Relaxed structures: I-43m Li3NbO4(100) on Pm-3m SrTiO3(100)

1 cell of Li3NbO4(100) on 5 of SrTiO3(100), with [001] along [012]; the film is strained by +4.4% and +4.4% in the plane and −3.5% along its normal. The learned potential PET-MAD placed the film on the substrate, for up to three pairs of terminations. DFT then relaxed up to 6 Å on each side of the interface, with the rest of the substrate held and the rest of the film rigid, and the same atoms of each slab alone.

The interface (60 Li, 20 Nb, 155 O, 25 Sr and 25 Ti atoms), relaxed in r2SCAN+rVV10:
285
Lattice="3.902 7.804 0 -7.804 3.902 0 0 0 51.2" pbc="T T F"
O -1.954 1.948 6.565
O -5.856 5.85 6.565
O -1.954 5.85 6.565
O 1.948 5.85 6.565
O -1.954 9.752 6.565
Sr -7.8 3.904 6.774
Sr -3.898 3.904 6.774
Sr 0.004 3.904 6.774
Sr -3.898 7.806 6.774
Sr 0.004 7.806 6.774
O -0.001 1.949 8.511
Ti -1.95 1.952 8.466
O -5.854 3.9 8.51
O -1.952 3.9 8.51
O 1.95 3.9 8.51
Ti -5.852 5.854 8.466
O -3.903 5.851 8.511
Ti -1.95 5.854 8.466
O -0.001 5.851 8.511
Ti 1.952 5.854 8.466
O -1.952 7.802 8.51
O 1.95 7.802 8.51
O -3.903 9.753 8.511
Ti -1.95 9.756 8.466
O -0.001 9.753 8.511
O -1.952 1.949 10.477
Sr -7.802 3.903 10.519
Sr -3.9 3.903 10.519
Sr 0.002 3.903 10.519
O -5.854 5.851 10.477
O -1.952 5.851 10.477
O 1.95 5.851 10.477
Sr -3.9 7.805 10.519
Sr 0.002 7.805 10.519
O -1.952 9.753 10.477
O -3.902 1.951 12.412
Ti -1.951 1.951 12.412
O 0 1.951 12.412
O -5.853 3.902 12.412
O -1.951 3.902 12.412
O 1.951 3.902 12.412
Ti -5.853 5.853 12.412
O -3.902 5.853 12.412
Ti -1.951 5.853 12.412
O 0 5.853 12.412
Ti 1.951 5.853 12.412
O -1.951 7.804 12.412
O 1.951 7.804 12.412
O -3.902 9.755 12.412
Ti -1.951 9.755 12.412
Sr 0 0 14.363
O -1.951 1.951 14.363
Sr -3.902 3.902 14.363
Sr 0 3.902 14.363
O -5.853 5.853 14.363
O -1.951 5.853 14.363
O 1.951 5.853 14.363
Sr -3.902 7.804 14.363
Sr 0 7.804 14.363
O -1.951 9.755 14.363
O -3.902 1.951 16.314
Ti -1.951 1.951 16.314
O 0 1.951 16.314
O -5.853 3.902 16.314
O -1.951 3.902 16.314
O 1.951 3.902 16.314
Ti -5.853 5.853 16.314
O -3.902 5.853 16.314
Ti -1.951 5.853 16.314
O 0 5.853 16.314
Ti 1.951 5.853 16.314
O -1.951 7.804 16.314
O 1.951 7.804 16.314
O -3.902 9.755 16.314
Ti -1.951 9.755 16.314
Sr 0 0 18.265
O -1.951 1.951 18.265
Sr -3.902 3.902 18.265
Sr 0 3.902 18.265
O -5.853 5.853 18.265
O -1.951 5.853 18.265
O 1.951 5.853 18.265
Sr -3.902 7.804 18.265
Sr 0 7.804 18.265
O -1.951 9.755 18.265
O 0.01 1.961 20.124
O -1.941 7.809 20.114
Ti -1.955 1.931 20.209
Ti -5.886 5.846 20.204
O 0.019 5.848 20.219
O -3.906 5.859 20.234
Ti -1.959 5.862 20.238
Ti 1.934 5.855 20.16
O -5.841 7.822 20.242
O 1.959 7.794 20.168
Ti -1.969 9.713 20.208
O -3.907 9.759 20.201
O -3.887 1.955 20.255
O -5.854 3.898 20.251
O -1.945 3.904 20.276
O -1.776 1.821 22.145
Sr -3.934 3.908 22.111
O -1.92 6.027 22.148
O -2.009 9.602 22.149
Sr -0.019 3.887 22.214
O -5.967 5.881 22.163
O 1.98 5.952 22.205
Sr -3.92 7.766 22.199
Sr -3.897 11.678 22.177
Sr -0.034 7.79 22.291
O -3.859 2.082 23.844
O -5.813 3.891 23.911
O -1.966 3.951 23.864
O -3.937 5.822 23.931
Ti -2.006 1.998 24.031
Ti 1.916 5.753 23.999
Ti -5.916 5.729 24.062
Ti -2.119 5.773 24.11
O 0.057 5.752 24.124
O -5.689 7.827 24.096
Ti -1.998 9.777 24.058
O 0.05 2.019 24.208
O -3.862 9.913 24.158
O -1.951 7.818 24.269
O 1.79 7.909 24.406
Li -3.902 3.288 25.659
O -2.078 2.326 26.02
O -1.441 9.698 26.016
Li -0.312 5.334 26.052
O -2.239 5.922 26.064
Li 0.1 2.391 26.179
O -5.802 5.318 26.279
Li -5.062 7.137 26.26
Nb -2.032 7.84 26.446
O -0.002 7.158 26.535
Li -3.163 10.515 26.46
O 1.057 4.126 26.649
Nb 1.46 8.318 26.584
O -3.783 8.459 26.613
O 2.952 7.313 26.782
Li 2.437 5.516 26.917
Nb -5.636 4.824 28.123
O -3.933 4.046 28.259
Li -2.604 5.583 28.304
O -1.858 7.798 28.34
Li -2.089 2.902 28.407
O 1.067 8.837 28.354
O -2.667 11.012 28.368
O 0.26 2.084 28.488
Nb 0.868 4.113 28.53
O -4.959 6.768 28.543
Li -0.914 9.776 28.546
O -0.84 4.817 28.609
Li -0.075 6.949 28.646
Li -3.747 8.463 28.562
O 1.993 5.615 28.726
Li 3.175 7.324 28.655
O -5.801 4.978 30.333
Li -3.754 3.826 30.424
Li -1.831 7.82 30.409
Li 0.996 8.741 30.366
Li -2.731 10.778 30.407
O -1.7 2.78 30.476
O 1.125 3.607 30.514
Li -1.232 4.86 30.532
O -3.009 5.748 30.488
O 3.207 7.838 30.492
O -3.869 8.504 30.504
O -0.879 9.726 30.534
Nb -0.083 1.821 30.589
Li 2.331 5.917 30.573
Nb -4.59 6.76 30.604
O 0.037 6.871 30.585
O 0.127 1.884 32.45
Nb 0.16 6.564 32.412
Nb -0.943 9.875 32.413
Li -1.818 3.036 32.531
O -3.849 3.675 32.519
O -0.836 4.961 32.52
Li -2.871 5.599 32.531
O 1.923 5.888 32.521
O -4.811 6.754 32.452
Li 3.169 7.616 32.53
Li -3.958 8.824 32.531
O -2.704 10.554 32.522
Li 1.089 3.76 32.612
Li -5.776 4.872 32.611
O -1.671 7.786 32.568
O 0.886 8.655 32.566
Li 0.161 1.895 34.432
Li -4.853 6.738 34.434
O -1.959 2.73 34.521
Li -3.69 3.978 34.514
Li -0.994 4.654 34.513
Li 2.227 5.74 34.512
O -2.725 5.906 34.522
O 0.044 6.941 34.475
O 2.867 7.778 34.522
O -3.651 8.665 34.523
O -0.824 9.5 34.476
Li -3.013 10.7 34.512
O 1.075 3.801 34.592
O -5.763 4.836 34.593
Nb -2.048 7.668 34.63
Nb 1.261 8.773 34.632
Nb 1.008 4.022 36.447
Nb -5.693 4.614 36.446
O -1.824 7.737 36.484
O 1.042 8.705 36.486
O 0.28 1.933 36.602
Li -2.008 2.971 36.565
O -3.93 3.937 36.555
O -0.753 4.701 36.556
O 2.004 5.626 36.553
Li -2.684 5.665 36.564
O -4.967 6.704 36.6
Li 0.077 6.823 36.645
Li 2.982 7.55 36.565
Li -3.769 8.889 36.565
Li -0.862 9.613 36.646
O -2.787 10.814 36.553
O 1.126 3.647 38.51
Li -3.626 3.789 38.546
Li -1.062 4.847 38.546
O -5.809 4.99 38.509
Li 2.163 5.929 38.548
Li -1.79 7.748 38.466
Li 1 8.689 38.468
Li -2.945 10.507 38.547
O -1.7 2.812 38.557
O -2.987 5.827 38.556
O 0.09 6.787 38.627
O 3.128 7.857 38.556
O -3.91 8.583 38.555
O -0.876 9.655 38.626
Nb -0.097 1.815 38.664
Nb -4.592 6.822 38.666
O 0.127 1.884 40.517
Nb 0.16 6.564 40.48
O -4.811 6.754 40.52
Nb -0.943 9.875 40.481
Li -1.834 3.035 40.604
O -3.837 3.668 40.573
Li 1.088 3.763 40.64
Li -5.78 4.855 40.615
O -0.845 4.967 40.592
Li -2.849 5.62 40.596
O 1.924 5.894 40.595
Li 3.121 7.621 40.603
O -1.656 7.794 40.635
O 0.875 8.639 40.64
Li -3.95 8.843 40.601
O -2.705 10.551 40.575
Li 0.103 1.868 42.446
Li -4.799 6.744 42.439
O -1.974 2.748 42.597
O 1.086 3.771 42.581
Li -3.658 3.987 42.558
Li -1.015 4.685 42.62
O -5.739 4.757 42.559
Li 2.243 5.781 42.625
O -2.764 5.925 42.598
O 0.031 6.929 42.566
O 2.875 7.809 42.606
O -3.652 8.693 42.583
O -0.821 9.5 42.555
Li -3.033 10.689 42.556
Nb -2.054 7.678 42.724
Nb 1.25 8.786 42.738
Nb 1.075 3.84 44.413
Nb -5.712 4.677 44.388
Li -2.081 3.191 44.613
Li 0.121 6.643 44.587
O -1.864 7.758 44.561
O 1.031 8.713 44.567
Li -3.799 9.078 44.608
Li -0.887 9.641 44.609
O 0.382 1.868 44.685
O -3.951 4.006 44.659
O -0.648 4.554 44.669
O 2.028 5.442 44.661
Li -3.116 5.903 44.656
O -5 6.585 44.686
Li 3.185 7.975 44.651
O -2.797 10.873 44.656

The strained slab of I-43m Li3NbO4(100) alone (60 Li, 20 Nb and 80 O atoms), relaxed in r2SCAN+rVV10:
160
Lattice="3.902 7.804 0 -7.804 3.902 0 0 0 32" pbc="T T F"
O 0.079 7.017 6.823
O -3.46 8.528 6.848
O -0.849 9.391 6.821
Li 0.068 1.787 6.925
O -2.092 2.777 6.883
Li -3.617 4.111 6.908
Li -1.042 4.501 6.909
O -2.563 5.821 6.875
Li 1.827 6.069 6.875
Li -4.785 6.839 6.91
O 2.685 7.874 6.86
Li -2.609 10.331 6.875
O 0.991 3.759 6.968
O -5.659 4.871 6.962
Nb -1.861 7.556 7.127
Nb 1.088 8.85 7.134
Nb 1.009 4.006 8.8
Nb -5.683 4.612 8.788
O 1.972 5.639 8.897
Li 3.065 7.558 8.858
Li -3.838 8.797 8.859
O -2.738 10.781 8.885
O 0.3 1.883 8.969
Li -2.057 3.004 8.998
O -3.914 3.958 8.967
O -0.759 4.658 8.975
Li -2.62 5.608 8.996
O -4.965 6.741 8.969
O -1.802 7.62 8.957
O 1.016 8.791 8.963
Li 0.13 6.779 9.109
Li -0.911 9.638 9.103
O 1.121 3.617 10.893
O -5.789 4.994 10.888
Li 2.191 5.945 10.92
Li -1.804 7.708 10.921
O 3.16 7.835 10.929
O -3.926 8.576 10.932
Li 1.028 8.71 10.921
Li -2.957 10.464 10.913
O -1.675 2.789 10.964
Li -3.689 3.847 10.957
Li -1.013 4.77 10.961
O -2.998 5.817 10.966
O 0.113 6.785 11.03
O -0.891 9.633 11.028
Nb -0.071 1.795 11.055
Nb -4.602 6.812 11.057
O 0.132 1.872 12.913
Nb 0.166 6.552 12.876
O -4.806 6.741 12.915
Nb -0.938 9.863 12.876
Li -1.813 3.023 12.994
O -3.843 3.663 12.982
O -0.831 4.949 12.983
Li -2.865 5.587 12.995
O 1.928 5.875 12.984
Li 3.175 7.603 12.994
O -1.665 7.773 13.032
O 0.891 8.642 13.03
Li -3.953 8.812 12.994
O -2.699 10.541 12.985
Li 1.094 3.747 13.075
Li -5.771 4.859 13.075
Li 0.166 1.883 14.896
Li -4.847 6.725 14.898
O 0.049 6.928 14.938
O -0.819 9.487 14.939
O -1.953 2.717 14.985
Li -3.685 3.966 14.977
Li -0.989 4.641 14.976
Li 2.233 5.727 14.976
O -2.72 5.893 14.985
O 2.872 7.765 14.986
O -3.646 8.653 14.987
Li -3.008 10.687 14.975
O 1.081 3.789 15.056
O -5.758 4.823 15.056
Nb -2.043 7.655 15.093
Nb 1.267 8.76 15.095
Nb 1.013 4.01 16.91
Nb -5.688 4.601 16.91
O -1.819 7.725 16.947
O 1.047 8.692 16.949
Li -2.002 2.958 17.028
O -3.925 3.924 17.018
O -0.748 4.688 17.019
O 2.01 5.614 17.016
Li -2.678 5.652 17.028
Li 2.988 7.538 17.029
Li -3.764 8.876 17.028
O -2.781 10.801 17.017
O 0.285 1.92 17.066
O -4.962 6.691 17.064
Li 0.082 6.81 17.109
Li -0.857 9.6 17.109
Li -1.785 7.736 18.93
Li 1.006 8.676 18.931
O -1.695 2.8 19.021
O 1.132 3.634 18.973
Li -3.62 3.776 19.009
Li -1.057 4.834 19.009
O -5.804 4.978 18.972
O -2.981 5.815 19.02
Li 2.168 5.916 19.011
O 3.133 7.844 19.019
O -3.904 8.57 19.019
Li -2.94 10.494 19.011
Nb -0.092 1.803 19.127
Nb -4.586 6.809 19.129
O 0.096 6.774 19.09
O -0.871 9.642 19.09
Nb 0.166 6.552 20.944
Nb -0.938 9.863 20.944
O 0.132 1.872 20.981
O -3.832 3.656 21.036
O -4.806 6.741 20.983
O -2.699 10.538 21.039
Li -1.829 3.023 21.067
Li 1.093 3.75 21.103
Li -5.775 4.842 21.079
O -0.84 4.954 21.055
Li -2.844 5.607 21.06
O 1.929 5.882 21.059
Li 3.126 7.608 21.066
O -1.651 7.781 21.099
O 0.88 8.626 21.104
Li -3.945 8.83 21.064
Li 0.109 1.855 22.91
Li -4.794 6.731 22.903
O 1.092 3.758 23.044
Li -3.653 3.974 23.022
O -5.734 4.744 23.023
O 0.036 6.917 23.029
O -3.646 8.68 23.046
O -0.816 9.488 23.018
Li -3.027 10.676 23.019
O -1.969 2.736 23.06
Li -1.01 4.672 23.084
Li 2.249 5.768 23.088
O -2.759 5.912 23.061
O 2.88 7.796 23.069
Nb -2.048 7.666 23.188
Nb 1.255 8.773 23.201
Nb 1.081 3.827 24.876
Nb -5.706 4.665 24.852
O -1.858 7.745 25.024
O 1.037 8.7 25.03
O 0.387 1.855 25.149
Li -2.075 3.178 25.076
O -3.946 3.993 25.123
O -0.643 4.542 25.132
O 2.033 5.429 25.124
Li -3.111 5.89 25.119
O -4.995 6.572 25.149
Li 0.127 6.63 25.051
Li 3.191 7.962 25.114
Li -3.793 9.065 25.071
Li -0.881 9.628 25.072
O -2.792 10.86 25.119

The interface (60 Li, 20 Nb, 155 O, 25 Sr and 25 Ti atoms), relaxed in r2SCAN+rVV10:
285
Lattice="3.902 7.804 0 -7.804 3.902 0 0 0 51.2" pbc="T T F"
O -3.856 1.98 6.564
O 0.046 1.979 6.564
O -5.815 3.937 6.558
O -1.913 3.937 6.558
O -3.856 5.881 6.564
O 0.046 5.881 6.564
O -5.815 7.839 6.558
O -1.913 7.839 6.558
O 1.989 7.839 6.558
O -3.856 9.783 6.564
Ti -2.012 1.904 6.651
Ti -5.914 5.806 6.651
Ti -2.012 5.806 6.651
Ti 1.89 5.806 6.651
Ti -2.012 9.708 6.651
Sr -3.937 3.886 8.392
Sr -0.035 3.886 8.392
Sr -3.937 7.787 8.392
Sr -0.035 7.787 8.392
Sr 3.867 7.787 8.392
O -1.932 1.957 8.492
O -5.834 5.859 8.492
O -1.932 5.859 8.492
O 1.97 5.859 8.492
O -1.932 9.761 8.492
O -3.88 1.952 10.442
O 0.022 1.952 10.442
O -5.825 3.902 10.443
O -1.923 3.902 10.443
O -3.88 5.854 10.442
O 0.022 5.854 10.442
O -5.825 7.804 10.443
O -1.923 7.804 10.443
O 1.979 7.804 10.443
O -3.88 9.756 10.442
Ti -1.994 1.948 10.46
Ti -5.896 5.85 10.46
Ti -1.994 5.85 10.46
Ti 1.908 5.85 10.46
Ti -1.994 9.752 10.46
Sr 0 0 12.382
O -1.951 1.951 12.382
Sr -3.902 3.902 12.382
Sr 0 3.902 12.382
O -5.853 5.853 12.382
O -1.951 5.853 12.382
O 1.951 5.853 12.382
Sr -3.902 7.804 12.382
Sr 0 7.804 12.382
O -1.951 9.755 12.382
O -3.902 1.951 14.332
Ti -1.951 1.951 14.332
O 0 1.951 14.332
O -5.853 3.902 14.332
O -1.951 3.902 14.332
O 1.951 3.902 14.332
Ti -5.853 5.853 14.332
O -3.902 5.853 14.332
Ti -1.951 5.853 14.332
O 0 5.853 14.332
Ti 1.951 5.853 14.332
O -1.951 7.804 14.332
O 1.951 7.804 14.332
O -3.902 9.755 14.332
Ti -1.951 9.755 14.332
Sr 0 0 16.284
O -1.951 1.951 16.284
Sr -3.902 3.902 16.284
Sr 0 3.902 16.284
O -5.853 5.853 16.284
O -1.951 5.853 16.284
O 1.951 5.853 16.284
Sr -3.902 7.804 16.284
Sr 0 7.804 16.284
O -1.951 9.755 16.284
O -3.902 1.951 18.235
Ti -1.951 1.951 18.235
O 0 1.951 18.235
O -5.853 3.902 18.235
O -1.951 3.902 18.235
O 1.951 3.902 18.235
Ti -5.853 5.853 18.235
O -3.902 5.853 18.235
Ti -1.951 5.853 18.235
O 0 5.853 18.235
Ti 1.951 5.853 18.235
O -1.951 7.804 18.235
O 1.951 7.804 18.235
O -3.902 9.755 18.235
Ti -1.951 9.755 18.235
Sr -0.013 0.032 20.148
Sr -3.897 7.772 20.139
O -1.981 1.932 20.177
Sr -3.882 3.912 20.161
Sr -0.022 3.885 20.151
O -5.848 5.816 20.157
O -1.907 5.868 20.171
O 1.931 5.879 20.188
Sr -0.001 7.805 20.157
O -1.945 9.779 20.195
O -5.859 7.79 22.032
O 0.004 1.935 22.132
O -3.87 5.828 22.069
Ti 1.938 5.835 22.105
O -1.925 7.841 22.103
O -3.922 9.773 22.083
Ti -1.966 9.771 22.11
O -3.947 1.991 22.214
Ti -1.974 1.966 22.229
O -5.859 3.895 22.158
O -1.939 3.918 22.151
Ti -5.846 5.837 22.153
Ti -1.938 5.849 22.191
O 0.024 5.833 22.172
O 1.909 7.769 22.207
Sr -3.877 7.79 23.817
Sr 0.075 3.845 23.901
Sr 3.848 7.784 23.914
O -1.974 1.953 24.041
Sr -3.921 3.981 24.036
O -5.722 5.894 24.026
Sr -0.04 7.851 23.994
O -1.92 6.004 24.074
O 2.026 5.594 24.173
O -2.19 9.777 24.192
Li -5.616 5.93 25.939
Li -1.598 6.237 26.001
O 1.143 3.637 26.215
O -5.945 3.991 26.215
O -3.742 8.408 26.169
Nb 2.022 5.41 26.288
O 0.405 6.406 26.28
O 3.253 6.975 26.277
Nb -2.399 9.892 26.304
O -0.641 9.168 26.358
O -2.591 4.663 26.495
Li 0.065 0.821 26.747
Li -3.31 2.843 26.717
Li -0.773 3.726 26.744
Li 1.093 8.185 26.707
O -1.582 1.992 26.76
O 2.179 5.209 28.206
O -2.59 9.875 28.222
Li 1.391 3.363 28.322
Nb -2.844 5.201 28.308
O -4.555 5.933 28.334
O -1.797 6.752 28.326
Li -3.687 8.077 28.262
Li -5.793 4.136 28.385
Li 0.28 6.298 28.413
Li -0.848 8.822 28.443
O 0.156 1.065 28.629
Nb -1.558 1.818 28.628
O -3.459 3.124 28.578
O -0.853 3.909 28.584
Li 3.327 6.805 28.562
O 1.204 8.129 28.627
Li 2.299 5.099 30.323
Li -2.733 9.833 30.34
O -2.632 4.917 30.356
Li -4.826 6.162 30.396
Li -1.727 7.043 30.405
O -1.774 2.353 30.547
O 1.098 3.22 30.461
O -5.45 4.093 30.468
Li -7.207 4.988 30.518
O 0.094 5.96 30.459
Li 0.934 7.771 30.526
O -3.675 8.002 30.517
O -0.689 9.12 30.485
Nb -3.89 3.06 30.587
Nb -0.519 4.188 30.581
O 3.209 6.921 30.556
O -3.635 3.127 32.431
O -0.769 4.095 32.433
Nb 3.099 7.216 32.394
Nb -3.602 7.807 32.394
O 0.193 1.016 32.5
Li 1.171 2.94 32.513
Li -5.58 4.279 32.512
O 2.371 5.127 32.55
O -4.598 6.204 32.501
Li 0.083 6.165 32.512
O -1.839 7.131 32.502
O 1.338 7.895 32.503
Li -0.593 8.859 32.512
O -2.876 9.898 32.548
Li -1.734 2.213 32.593
Li -2.673 5.003 32.593
Li -3.601 3.139 34.414
Li -0.811 4.079 34.416
Li 0.352 1.319 34.495
O 1.317 3.247 34.503
O -5.721 3.973 34.503
Li -4.756 5.897 34.495
O 0.391 6.006 34.505
O 3.217 6.841 34.457
Li -1.535 6.983 34.494
Li 1.029 8.041 34.493
O -3.718 8.184 34.456
O -0.895 9.021 34.504
O -1.721 2.177 34.574
O -2.687 5.045 34.574
Nb 1.994 5.009 34.611
Nb -2.501 10.016 34.613
Nb -1.651 1.954 36.428
Nb -2.754 5.265 36.428
O 0.112 1.278 36.536
Li 1.358 3.006 36.546
Li -5.769 4.214 36.546
O 2.218 5.078 36.465
O -4.515 5.944 36.537
Li 0.273 6.23 36.546
O -1.758 6.869 36.534
O 1.255 8.155 36.535
Li -0.78 8.793 36.547
O -2.72 9.948 36.467
O -3.482 3.176 36.584
O -0.925 4.045 36.582
Li 3.179 6.954 36.627
Li -3.685 8.066 36.627
Li 2.252 5.089 38.448
Li -2.762 9.932 38.45
Li 0.416 1.13 38.528
O -1.767 2.331 38.49
O 1.056 3.168 38.538
O -5.462 4.055 38.539
O -2.636 4.89 38.491
O 0.132 5.924 38.537
Li -4.824 6.09 38.527
Li -1.599 7.172 38.529
Li 1.097 7.848 38.529
O -0.634 9.1 38.537
Nb -3.859 3.058 38.645
Nb -0.549 4.163 38.647
O 3.166 6.995 38.608
O -3.672 8.03 38.608
O -3.635 3.127 40.499
O -0.769 4.095 40.501
Nb 3.099 7.216 40.462
Nb -3.602 7.807 40.462
O 0.205 1.009 40.554
Li -1.738 2.196 40.597
Li 1.193 2.961 40.578
Li -5.596 4.279 40.585
Li -2.674 5.006 40.621
O 2.386 5.135 40.617
O -4.607 6.21 40.574
Li 0.092 6.184 40.582
O -1.838 7.138 40.577
O 1.337 7.892 40.557
Li -0.641 8.864 40.584
O -2.887 9.882 40.622
Li -3.659 3.111 42.428
Li -0.757 4.085 42.421
Li 0.384 1.328 42.54
O -1.697 2.098 42.541
O 3.221 6.841 42.536
Li 1.009 8.03 42.537
O -3.731 8.172 42.548
O 1.278 3.266 42.579
O -5.736 3.991 42.578
O -2.676 5.014 42.562
Li -4.777 5.928 42.602
O 0.39 6.034 42.564
Li -1.519 7.024 42.606
O -0.887 9.052 42.587
Nb 1.988 5.019 42.706
Nb -2.512 10.028 42.72
Nb -1.67 2.018 44.37
Nb -2.687 5.083 44.394
O 2.178 5.099 44.542
O -2.731 9.956 44.548
O 0.091 1.347 44.641
Li 0.926 3.244 44.637
Li -5.843 4.434 44.594
Li 0.243 6.419 44.589
O -1.734 6.685 44.642
Li 3.155 6.982 44.59
Li -3.64 7.886 44.569
O 1.245 8.214 44.637
Li -0.577 9.218 44.632
O -3.381 3.111 44.667
O -0.958 3.926 44.667
O -4.41 5.797 44.651
